Relaxed crystal structures

CsI (Pm-3m), relaxed in PBE:
{"group": "Pm-3m", "cell": {"a": 4.667}, "sites": [["Cs", "1a", 0, 0, 0], ["I", "1b", 0.5, 0.5, 0.5]]}

CsI (Fm-3m), relaxed in PBE:
{"group": "Fm-3m", "cell": {"a": 7.856}, "sites": [["Cs", "4a", 0, 0, 0], ["I", "4b", 0.5, 0.5, 0.5]]}

CsI (F-43m), relaxed in PBE:
{"group": "F-43m", "cell": {"a": 8.745}, "sites": [["Cs", "4a", 0, 0, 0], ["I", "4c", 0.25, 0.25, 0.25]]}

CsI (R-3), relaxed in PBE:
{"group": "R-3", "cell": {"a": 16.341, "c": 18.746}, "sites": [["Cs", "18f", -0.0017, 0.2305, 0.1003], ["I", "18f", 0.2312, 0.234, 0.1026]]}

CsI (P63/mmc), relaxed in PBE:
{"group": "P6_3/mmc", "cell": {"a": 19.849, "c": 7.626}, "sites": [["Cs", "2c", "1/3", "2/3", 0.25], ["I", "2d", "1/3", "2/3", 0.75], ["I", "6h", 0.4448, 0.8896, 0.25], ["Cs", "6h", 0.5547, 0.1094, 0.25]]}

CsI (Imma), relaxed in PBE:
{"group": "Imma", "cell": {"a": 7.621, "b": 26.437, "c": 38.175}, "sites": [["Cs", "4a", 0, 0, 0], ["I", "4b", 0, 0, 0.5], ["I", "8h", 0, 0.1243, 0.0496], ["Cs", "8h", 0.5, 0.124, 0.0495], ["Cs", "4e", 0, 0.25, 0.0998], ["I", "4e", 0.5, 0.25, 0.0999], ["I", "4e", 0, 0.25, 0.2003], ["Cs", "4e", 0.5, 0.25, 0.2008]]}

CsI (P-6m2), relaxed in PBE:
{"group": "P-6m2", "cell": {"a": 33.359, "c": 5.38}, "sites": [["Cs", "1c", "1/3", "2/3", 0], ["I", "3k", 0.3844, 0.6156, 0.5], ["Cs", "3j", 0.4272, 0.5728, 0], ["I", "3k", 0.4778, 0.5222, 0.5], ["Cs", "3j", 0.5209, 0.4791, 0], ["I", "3k", 0.5715, 0.4285, 0.5], ["Cs", "3j", 0.6143, 0.3857, 0], ["I", "1f", "2/3", "1/3", 0.5]]}

CsI (Amm2), relaxed in PBE:
{"group": "Amm2", "cell": {"a": 5.361, "b": 42.788, "c": 41.316}, "sites": [["Cs", "2a", 0, 0, 0], ["I", "2b", 0.5, 0, 0.0764], ["Cs", "2a", 0, 0, 0.1328], ["I", "2b", 0.5, 0, 0.2122], ["Cs", "4d", 0, 0.0615, 0.2425], ["I", "4e", 0.5, 0.1123, 0.2751], ["Cs", "4d", 0, 0.1699, 0.3083], ["I", "4e", 0.5, 0.2219, 0.3398], ["Cs", "4d", 0, 0.279, 0.3732], ["I", "4e", 0.5, 0.3311, 0.4047], ["Cs", "4d", 0, 0.3886, 0.4381], ["I", "4e", 0.5, 0.4394, 0.471]]}

CsI (Amm2), relaxed in PBE:
{"group": "Amm2", "cell": {"a": 5.447, "b": 44.537, "c": 38.619}, "sites": [["Cs", "2a", 0, 0, 0], ["I", "2a", 0, 0, 0.1001], ["Cs", "2b", 0.5, 0, 0.1574], ["I", "2b", 0.5, 0, 0.2592], ["Cs", "4d", 0, 0.0599, 0.2825], ["I", "4e", 0.5, 0.113, 0.307], ["Cs", "4d", 0, 0.1706, 0.3347], ["I", "4e", 0.5, 0.2226, 0.3633], ["Cs", "4d", 0, 0.2787, 0.3941], ["I", "4e", 0.5, 0.3307, 0.4229], ["Cs", "4d", 0, 0.3882, 0.4509], ["I", "4e", 0.5, 0.4411, 0.4761]]}
